Relaxed structures: P2/c MgWO4(110) on F-43m InP(110)

2 cells of MgWO4(110) on 3 of InP(110), with [1-10] along [1-1-2]; the film is strained by +3.9% and −1.6% in the plane and −0.6% along its normal. The learned potential PET-MAD placed the film on the substrate, for up to three pairs of terminations. DFT then relaxed up to 6 Å on each side of the interface, with the rest of the substrate held and the rest of the film rigid, and the same atoms of each slab alone.

The interface (33 In, 24 Mg, 96 O, 33 P and 24 W atoms), relaxed in r2SCAN+rVV10:
210
Lattice="4.162 5.886 0 -8.3241 5.886 0 0 0 57.6" pbc="T T F"
P -2.083 4.235 6.502
P 2.079 4.235 6.502
P -2.083 10.121 6.502
In -4.165 5.468 7.163
In -0.003 5.468 7.163
In -4.165 11.354 7.163
In -2.078 2.93 8.722
In -6.24 8.816 8.722
In -2.078 8.816 8.722
P 0.002 1.466 8.822
P -4.16 7.352 8.822
P 0.002 7.352 8.822
P -2.08 4.383 10.856
P 2.082 4.383 10.856
In -4.16 5.865 10.916
In 0.002 5.865 10.916
P -2.08 10.269 10.856
In -4.16 11.752 10.916
P 0 1.472 12.962
In -2.081 2.943 12.962
In 2.081 2.943 12.962
P -4.162 7.357 12.962
P 0 7.357 12.962
In -2.081 8.829 12.962
In 0 0 15.043
P -6.243 4.414 15.043
P -2.081 4.415 15.043
P 2.081 4.415 15.043
In -4.162 5.886 15.043
In 0 5.886 15.043
P 0 1.472 17.124
In -2.081 2.943 17.124
In 2.081 2.943 17.124
P -4.162 7.357 17.124
P 0 7.357 17.124
In -2.081 8.829 17.124
In 0 0 19.205
P -6.243 4.414 19.205
P -2.081 4.415 19.205
P 2.081 4.415 19.205
In -4.162 5.886 19.205
In 0 5.886 19.205
P 0 1.472 21.286
In -2.081 2.943 21.286
In 2.081 2.943 21.286
P -4.162 7.357 21.286
P 0 7.357 21.286
In -2.081 8.829 21.286
In 0.008 5.863 23.334
In -4.154 11.744 23.339
P -2.091 4.413 23.361
P 2.086 4.379 23.413
In -4.166 5.905 23.377
P -2.066 10.284 23.385
P -0.005 1.478 25.388
P 0.012 7.37 25.406
In -2.066 2.962 25.467
P -4.133 7.391 25.478
In -6.249 8.795 25.54
In -2.051 8.852 25.517
In -0.058 5.516 27.09
In -4.154 11.56 27.245
In -4.084 5.591 27.256
P -2.066 10.236 27.626
P -2.062 4.169 27.686
P 2.077 4.341 27.671
O -0.284 0.584 29.224
O -4.083 5.798 29.555
O -1.127 8.459 29.865
O -0.028 3.355 29.969
W -4.993 4.289 30.301
Mg 1.644 4.262 30.27
Mg -2.628 7.132 30.308
W -0.604 1.773 30.491
O -2.346 1.772 30.801
O -6.536 4.842 30.878
O -1.496 5.656 30.912
O -5.644 8.598 30.915
O -3.987 4.125 31.789
O 0.272 1.224 31.961
O 0.963 5.133 31.992
O -3.235 8.035 32.003
W -0.885 5.298 32.514
W -5.071 8.24 32.549
Mg -3.014 2.44 32.572
O -1.213 3.526 32.701
Mg -7.16 5.403 32.667
O -5.379 6.49 32.774
O -0.61 7.384 32.82
O -4.781 10.353 32.799
O -2.397 5.917 33.548
O 1.764 3 33.574
O 2.338 6.846 33.629
O -1.809 9.765 33.61
Mg -0.071 2.137 33.812
Mg -4.228 5.052 33.761
W 2.054 5.095 33.841
W -2.107 8.012 33.835
O 0.221 5.227 34.345
O -3.938 8.19 34.352
O -3.28 3.302 34.493
O -7.465 6.252 34.512
O 2.706 4.761 35.472
O -1.456 7.704 35.472
O -0.784 2.803 35.599
O -4.946 5.746 35.599
W -2.614 2.952 36.119
W -6.776 5.895 36.119
Mg -0.499 5.923 36.159
Mg -4.661 8.867 36.159
O 1.226 7.086 36.34
O -2.936 10.029 36.34
O -2.327 5.042 36.373
O -6.489 7.985 36.373
O 0.067 0.645 37.159
O -4.095 3.588 37.159
O 0.676 4.486 37.193
O -3.486 7.429 37.193
W 0.355 2.734 37.414
Mg 2.402 5.647 37.373
W -3.807 5.677 37.414
Mg -1.76 8.59 37.373
O -1.474 2.882 37.934
O -5.636 5.825 37.934
O -0.802 6.809 38.059
O -4.964 9.752 38.059
O 1.005 2.393 39.046
O -3.157 5.336 39.046
O 1.676 6.321 39.173
O -2.486 9.264 39.173
Mg -2.201 3.555 39.733
Mg -6.363 6.498 39.733
W -0.154 6.47 39.693
W -4.316 9.413 39.693
O -0.475 4.718 39.914
O -4.637 7.661 39.914
O 0.133 8.56 39.947
O -4.029 11.503 39.947
O 2.527 4.162 40.733
O -1.635 7.105 40.733
O -1.025 2.118 40.767
O -5.187 5.061 40.767
Mg 0.7 3.278 40.947
Mg -3.462 6.221 40.947
W 2.816 6.252 40.988
W -1.346 9.195 40.988
O 0.987 6.4 41.508
O -3.175 9.343 41.508
O -2.503 4.441 41.634
O -6.665 7.384 41.634
O 3.465 5.91 42.62
O -0.697 8.853 42.62
O -0.025 3.952 42.747
O -4.187 6.895 42.747
W -1.856 4.101 43.268
W -6.018 7.044 43.268
Mg 0.259 7.073 43.307
Mg -3.903 10.016 43.307
O -2.177 2.349 43.488
O -6.339 5.293 43.488
O -1.568 6.191 43.521
O -5.73 9.134 43.521
O 0.826 1.794 44.307
O -3.336 4.737 44.307
O 1.435 5.636 44.341
O -2.727 8.579 44.341
Mg -1.002 0.91 44.521
Mg -5.164 3.853 44.521
W 1.114 3.883 44.562
W -3.048 6.827 44.562
O -0.715 4.031 45.082
O -4.877 6.974 45.082
O -0.043 7.959 45.208
O -4.205 10.902 45.208
O 1.797 3.523 46.172
O -2.365 6.466 46.172
O -1.729 1.59 46.339
O -5.891 4.533 46.339
W 0.611 7.65 46.842
W -3.551 10.593 46.842
Mg -1.425 4.71 46.895
Mg -5.587 7.653 46.895
O -3.252 3.83 47.148
O 0.333 5.894 47.07
O -7.414 6.774 47.148
O -3.829 8.837 47.07
O -0.285 3.265 47.895
O 3.264 5.336 47.863
O -4.447 6.208 47.895
O -0.898 8.279 47.863
Mg 1.492 4.372 48.038
Mg -2.67 7.315 48.038
W -0.615 1.523 48.163
W -4.777 4.466 48.163
O -2.447 1.741 48.719
O -6.609 4.684 48.719
O -1.662 5.67 48.751
O -5.824 8.613 48.751
O -0.047 1.187 49.797
O -4.209 4.13 49.797
O 0.812 4.735 49.867
O -3.349 7.678 49.867
W -0.758 5.394 50.277
W -4.92 8.337 50.277
Mg -3.125 2.614 50.421
Mg -7.287 5.556 50.421
O -0.304 6.979 51.01
O -4.466 9.922 51.01
O -1.706 4.097 51.09
O -5.868 7.04 51.09

The strained slab of P2/c MgWO4(110) alone (24 Mg, 96 O and 24 W atoms), relaxed in r2SCAN+rVV10:
144
Lattice="4.162 5.886 0 -8.3241 5.886 0 0 0 34.56" pbc="T T F"
O 0.206 2.745 6.506
O -3.956 5.687 6.506
O 2.98 5.754 6.593
O -1.184 8.698 6.593
Mg 1.626 4.248 7.181
Mg -2.537 7.191 7.181
W -0.735 1.453 7.336
W -4.897 4.396 7.336
O -2.305 2.112 7.757
O -6.468 5.054 7.757
O -1.461 5.67 7.827
O -5.622 8.613 7.827
O 0.164 1.18 8.863
O -3.998 4.123 8.863
O 0.948 5.119 8.902
O -3.214 8.062 8.902
W -0.885 5.331 9.458
W -5.048 8.274 9.458
Mg -2.991 2.479 9.581
Mg -7.153 5.422 9.581
O -1.213 3.588 9.722
O -5.375 6.531 9.723
O -0.601 7.407 9.755
O -4.763 10.35 9.755
O 1.754 3.018 10.481
O -2.408 5.961 10.481
O 2.328 6.845 10.552
O -1.834 9.788 10.552
Mg -0.074 2.143 10.726
Mg -4.236 5.086 10.726
W 2.054 5.088 10.777
W -2.108 8.031 10.777
O 0.229 5.258 11.282
O -3.933 8.201 11.282
O -3.297 3.327 11.449
O -7.459 6.27 11.449
O 2.707 4.777 12.412
O -1.455 7.72 12.412
O -0.783 2.819 12.539
O -4.945 5.762 12.539
W -2.613 2.968 13.059
W -6.775 5.911 13.059
Mg -0.498 5.939 13.099
Mg -4.66 8.882 13.099
O -2.326 5.058 13.313
O 1.228 7.102 13.28
O -6.488 8.001 13.313
O -2.934 10.045 13.28
O 0.068 0.66 14.1
O -4.094 3.603 14.1
O 0.678 4.502 14.133
O -3.485 7.445 14.133
Mg 2.403 5.662 14.313
Mg -1.759 8.605 14.313
W 0.356 2.75 14.354
W -3.806 5.693 14.354
O -1.473 2.898 14.874
O -5.635 5.841 14.874
O -0.8 6.825 15
O -4.963 9.768 15
O 1.006 2.408 15.987
O -3.156 5.351 15.987
O 1.677 6.337 16.113
O -2.485 9.28 16.113
W -0.153 6.486 16.634
W -4.315 9.428 16.634
Mg -2.2 3.571 16.673
Mg -6.362 6.514 16.673
O -0.474 4.734 16.854
O -4.636 7.677 16.854
O 0.134 8.576 16.887
O -4.027 11.519 16.887
O -1.024 2.134 17.707
O 2.529 4.178 17.674
O -5.186 5.077 17.707
O -1.633 7.121 17.674
Mg 0.701 3.294 17.887
Mg -3.461 6.237 17.887
W 2.817 6.268 17.928
W -1.345 9.211 17.928
O 0.988 6.415 18.448
O -3.174 9.358 18.448
O -2.502 4.457 18.574
O -6.664 7.4 18.574
O 3.466 5.926 19.561
O -0.696 8.869 19.561
O -0.024 3.968 19.687
O -4.186 6.911 19.687
W -1.855 4.117 20.208
W -6.017 7.06 20.208
Mg 0.261 7.088 20.247
Mg -3.901 10.031 20.247
O -2.176 2.365 20.428
O -6.338 5.308 20.428
O -1.567 6.207 20.461
O -5.729 9.15 20.461
O 0.827 1.81 21.248
O -3.335 4.753 21.248
O 1.436 5.651 21.281
O -2.726 8.594 21.281
Mg -1 0.926 21.461
Mg -5.162 3.869 21.461
W 1.115 3.899 21.502
W -3.047 6.842 21.502
O -0.714 4.047 22.022
O -4.876 6.99 22.022
O -0.042 7.975 22.148
O -4.204 10.918 22.148
O 1.798 3.539 23.112
O -2.364 6.482 23.112
O -1.728 1.606 23.279
O -5.89 4.549 23.279
Mg -1.424 4.726 23.835
Mg -5.586 7.669 23.835
W 0.612 7.666 23.782
W -3.55 10.609 23.782
O 0.334 5.91 24.01
O -3.828 8.853 24.01
O -3.251 3.846 24.088
O -7.413 6.789 24.088
O -0.284 3.281 24.836
O 3.265 5.352 24.803
O -4.446 6.224 24.836
O -0.897 8.295 24.803
Mg 1.493 4.388 24.978
Mg -2.669 7.331 24.978
W -0.614 1.539 25.103
W -4.776 4.482 25.103
O -2.446 1.756 25.66
O -6.608 4.699 25.66
O -1.661 5.686 25.691
O -5.823 8.629 25.691
O -0.046 1.203 26.737
O -4.208 4.146 26.737
O 0.814 4.75 26.807
O -3.348 7.693 26.807
W -0.757 5.409 27.217
W -4.919 8.352 27.217
Mg -3.124 2.629 27.362
Mg -7.286 5.572 27.362
O -0.303 6.994 27.95
O -4.465 9.937 27.95
O -1.705 4.112 28.03
O -5.867 7.055 28.03

The interface (33 In, 24 Mg, 96 O, 33 P and 24 W atoms), relaxed in r2SCAN+rVV10:
210
Lattice="4.162 5.886 0 -8.3241 5.886 0 0 0 60.48" pbc="T T F"
P -2.083 4.235 7.889
P 2.079 4.235 7.889
P -2.083 10.121 7.889
In -4.165 5.468 8.55
In -0.003 5.468 8.55
In -4.165 11.354 8.55
In -2.078 2.93 10.109
In -6.24 8.816 10.109
In -2.078 8.816 10.109
P 0.002 1.466 10.209
P -4.16 7.352 10.209
P 0.002 7.352 10.209
P -2.08 4.383 12.243
P 2.082 4.383 12.243
P -2.08 10.269 12.243
In -4.16 5.865 12.303
In 0.002 5.865 12.303
In -4.16 11.752 12.303
P 0 1.472 14.349
In -2.081 2.943 14.349
In 2.081 2.943 14.349
P -4.162 7.357 14.349
P 0 7.357 14.349
In -2.081 8.829 14.349
In 0 0 16.43
P -6.243 4.414 16.43
P -2.081 4.415 16.43
P 2.081 4.415 16.43
In -4.162 5.886 16.43
In 0 5.886 16.43
P 0 1.472 18.511
In -2.081 2.943 18.511
In 2.081 2.943 18.511
P -4.162 7.357 18.511
P 0 7.357 18.511
In -2.081 8.829 18.511
In 0 0 20.592
P -6.243 4.414 20.592
P -2.081 4.415 20.592
P 2.081 4.415 20.592
In -4.162 5.886 20.592
In 0 5.886 20.592
P 0 1.472 22.673
In -2.081 2.943 22.673
In 2.081 2.943 22.673
P -4.162 7.357 22.673
P 0 7.357 22.673
In -2.081 8.829 22.673
In 0.012 5.889 24.72
P -2.07 4.419 24.782
P 2.065 4.373 24.786
In -4.156 5.871 24.754
In 4.11 5.899 24.76
P -2.113 10.318 24.751
P 0.022 7.468 26.729
P -0.1 1.562 26.822
In -2.17 8.772 26.786
P -4.181 7.238 26.89
In -6.208 8.745 26.869
In -2.126 3.12 27.007
In 0.158 5.626 28.416
In 3.893 5.715 28.631
P -6.227 4.636 28.701
P 2.039 4.084 29.078
P -2.018 4.597 29.107
In -4.019 6.283 29.333
O 1.28 6.962 29.896
O -2.632 9.74 30.074
O -8.052 5.968 31.03
O -4.03 3.114 31.176
W 0.863 7.348 31.542
Mg -1.324 4.4 31.592
Mg -5.346 7.313 31.707
O -1.399 2.398 31.83
O -0.656 6.369 31.768
W -3.227 10.208 31.75
O -4.771 9.29 31.872
O -5.548 5.297 31.99
O 1.219 2.121 32.513
O 2.066 6.046 32.492
O -2.909 5.06 32.656
O -2.107 8.948 32.701
W -0.315 1.167 32.772
W -4.415 4.083 32.929
Mg 1.886 4.078 32.933
Mg -2.266 6.982 32.958
O -3.663 11.256 33.416
O -0.131 4.364 33.511
O 0.526 8.304 33.478
O -4.289 7.292 33.553
O -0.747 1.634 34.447
O -4.929 4.59 34.579
O -1.408 6.511 34.684
O -5.582 9.455 34.675
Mg -2.723 1.935 35.211
W -0.645 4.829 35.17
Mg -6.891 4.888 35.221
W -4.817 7.771 35.195
O -2.19 3.96 35.391
O 1.22 5.8 35.434
O -6.378 6.915 35.391
O -2.96 8.752 35.459
O 0.439 3.639 36.222
O -3.723 6.582 36.222
O 3.858 5.494 36.256
O -0.304 8.437 36.256
Mg 0.215 1.621 36.436
Mg -3.947 4.564 36.436
W 2.313 4.607 36.477
W -1.849 7.55 36.477
O -1.1 5.875 36.997
O -5.262 8.818 36.997
O -1.783 1.931 37.123
O -5.945 4.874 37.123
O 1.775 5.105 38.109
O -2.388 8.048 38.109
O -3.07 4.105 38.236
O -7.232 7.048 38.236
W -2.319 2.429 38.756
W -6.481 5.372 38.756
Mg -0.223 5.413 38.796
Mg -4.385 8.356 38.796
O -0.445 3.396 39.01
O -4.607 6.339 39.01
O 0.298 7.428 38.977
O -3.864 10.371 38.977
O -1.227 1.245 39.796
O 2.192 3.1 39.83
O -5.389 4.188 39.796
O -1.97 6.043 39.83
Mg 2.711 5.113 40.01
Mg -1.451 8.056 40.01
W 0.647 2.213 40.051
W -3.515 5.156 40.051
O -2.766 3.481 40.571
O -6.928 6.424 40.571
O 0.713 5.424 40.697
O -3.449 8.367 40.697
O 0.109 2.711 41.684
O -4.053 5.654 41.684
O -0.574 7.597 41.81
O -4.736 10.54 41.81
W 0.177 5.921 42.331
W -3.985 8.864 42.331
Mg -1.889 3.019 42.37
Mg -6.051 5.963 42.37
O -1.368 5.034 42.551
O 2.052 6.889 42.584
O -5.53 7.977 42.551
O -2.11 9.832 42.584
O -3.635 3.649 43.404
O 1.27 4.737 43.37
O -7.798 6.592 43.404
O -2.892 7.68 43.37
Mg 1.045 2.719 43.584
Mg -3.117 5.662 43.584
W 3.144 5.705 43.625
W -1.018 8.648 43.625
O -0.269 6.973 44.145
O -4.431 9.916 44.145
O -0.953 3.03 44.271
O -5.115 5.973 44.271
O 2.605 6.204 45.258
O -1.557 9.146 45.258
O -2.239 5.203 45.384
O -6.401 8.146 45.384
W -1.489 3.527 45.905
W -5.651 6.47 45.905
Mg 0.608 6.512 45.944
Mg -3.554 9.455 45.944
O -3.033 2.64 46.125
O -7.195 5.583 46.125
O 0.386 4.495 46.158
O -3.776 7.438 46.158
O -0.387 2.332 46.924
O -4.549 5.275 46.924
O -1.125 7.105 46.986
O -5.287 10.048 46.986
W 1.478 3.307 47.169
Mg 3.561 6.193 47.19
W -2.685 6.25 47.169
Mg -0.601 9.136 47.19
O -1.923 4.57 47.692
O -6.085 7.513 47.692
O 1.631 6.476 47.902
O -2.531 9.419 47.902
O 0.93 3.788 48.813
O -3.232 6.731 48.813
O -3.796 2.739 48.906
O -7.958 5.682 48.906
Mg -1.144 4.092 49.458
Mg -5.306 7.035 49.458
W 1.155 7.077 49.536
W -3.007 10.02 49.536
O -0.329 5.997 49.839
O -4.491 8.94 49.839
O -1.256 2.132 49.882
O -5.418 5.075 49.882
Mg 2.117 3.815 50.432
Mg -2.045 6.758 50.432
O -2.706 4.822 50.634
O 2.259 5.791 50.604
O -6.868 7.765 50.634
O -1.903 8.734 50.604
W -0.104 0.901 51.02
W -4.266 3.844 51.02
O 0.594 8.072 51.32
O -3.568 11.014 51.32
O -0.479 1.489 52.562
O -4.642 4.432 52.562

The strained slab of P2/c MgWO4(110) alone (24 Mg, 96 O and 24 W atoms), relaxed in r2SCAN+rVV10:
144
Lattice="4.162 5.886 0 -8.3241 5.886 0 0 0 35.84" pbc="T T F"
O 1.32 6.742 6.554
O -2.842 9.685 6.554
O -3.933 3.101 7.784
O -8.095 6.044 7.784
W 0.931 7.328 8.094
W -3.232 10.271 8.094
O -1.433 2.432 8.511
O -5.595 5.375 8.511
O -0.625 6.347 8.473
O -4.787 9.29 8.473
Mg -1.296 4.411 8.66
Mg -5.458 7.354 8.66
O 2.083 6.084 9.231
O -2.079 9.027 9.231
O 1.153 2.219 9.271
O -3.01 5.162 9.271
W -0.331 1.135 9.567
W -4.494 4.078 9.567
Mg 1.964 4.124 9.652
Mg -2.198 7.067 9.652
O 0.461 8.417 10.199
O -3.701 11.36 10.199
O -0.106 4.427 10.293
O -4.268 7.37 10.293
O -0.805 1.736 11.203
O -4.967 4.679 11.203
O -1.41 6.589 11.414
O -5.572 9.532 11.414
Mg -2.735 2.019 11.914
W -0.65 4.909 11.937
Mg -6.897 4.962 11.914
W -4.812 7.852 11.937
O -2.207 4.054 12.125
O -6.369 6.997 12.125
O 1.215 5.885 12.184
O -2.947 8.828 12.184
O 0.44 3.72 12.954
O 3.859 5.575 12.988
O -3.722 6.662 12.954
O -0.303 8.518 12.988
Mg 0.216 1.702 13.168
Mg -3.946 4.645 13.168
W 2.314 4.688 13.209
W -1.848 7.631 13.209
O -1.099 5.956 13.728
O -5.261 8.899 13.728
O -1.782 2.012 13.854
O -5.944 4.955 13.854
O 1.776 5.186 14.841
O -2.386 8.129 14.841
O -3.069 4.186 14.968
O -7.231 7.129 14.968
W -2.318 2.51 15.488
W -6.48 5.453 15.488
Mg -0.222 5.494 15.528
Mg -4.384 8.437 15.528
O -0.443 3.477 15.741
O -4.606 6.42 15.741
O 0.299 7.509 15.709
O -3.863 10.452 15.709
O -1.226 1.326 16.528
O -5.388 4.269 16.528
O 2.193 3.181 16.562
O -1.969 6.124 16.562
Mg 2.712 5.194 16.742
Mg -1.45 8.137 16.742
W 0.648 2.294 16.783
W -3.514 5.237 16.783
O -2.765 3.562 17.302
O -6.927 6.505 17.302
O 0.714 5.505 17.428
O -3.448 8.448 17.428
O 0.11 2.792 18.415
O -4.052 5.735 18.415
O -0.572 7.678 18.542
O -4.735 10.621 18.542
Mg -1.888 3.1 19.102
Mg -6.05 6.043 19.102
W 0.178 6.002 19.062
W -3.984 8.945 19.062
O -1.367 5.115 19.283
O 2.053 6.97 19.315
O -5.529 8.058 19.283
O -2.109 9.913 19.315
O 0.528 0.787 20.136
O -3.634 3.73 20.136
O 1.271 4.818 20.102
O -2.891 7.761 20.102
Mg 1.046 2.8 20.316
Mg -3.116 5.743 20.316
W 3.145 5.786 20.357
W -1.017 8.729 20.357
O -0.268 7.054 20.877
O -4.43 9.997 20.877
O -0.951 3.111 21.002
O -5.114 6.054 21.002
O 2.606 6.285 21.989
O -1.556 9.227 21.989
O -2.238 5.284 22.116
O -6.4 8.227 22.116
W -1.488 3.608 22.636
W -5.65 6.551 22.636
Mg 0.609 6.593 22.676
Mg -3.553 9.536 22.676
O -3.032 2.721 22.857
O 0.387 4.576 22.89
O -7.194 5.664 22.857
O -3.775 7.519 22.89
O -0.386 2.413 23.655
O -4.548 5.356 23.655
O -1.124 7.186 23.717
O -5.286 10.129 23.717
W 1.479 3.389 23.901
W -2.683 6.332 23.901
Mg 3.562 6.274 23.921
Mg -0.6 9.217 23.921
O -1.922 4.651 24.424
O -6.084 7.594 24.424
O 1.632 6.557 24.634
O -2.53 9.5 24.634
O 0.931 3.869 25.544
O -3.231 6.812 25.544
O -3.794 2.82 25.637
O -7.956 5.763 25.637
Mg -1.143 4.173 26.189
Mg -5.305 7.116 26.189
W 1.156 7.158 26.267
W -3.006 10.101 26.267
O -1.255 2.213 26.613
O -5.417 5.156 26.613
O -0.328 6.078 26.571
O -4.49 9.021 26.571
Mg 2.118 3.896 27.163
Mg -2.044 6.839 27.163
O 2.26 5.872 27.335
O -1.902 8.815 27.335
O -2.705 4.903 27.366
O -6.867 7.846 27.366
W -0.103 0.982 27.751
W -4.265 3.925 27.751
O 0.595 8.152 28.052
O -3.567 11.095 28.052
O -0.478 1.57 29.294
O -4.641 4.513 29.294
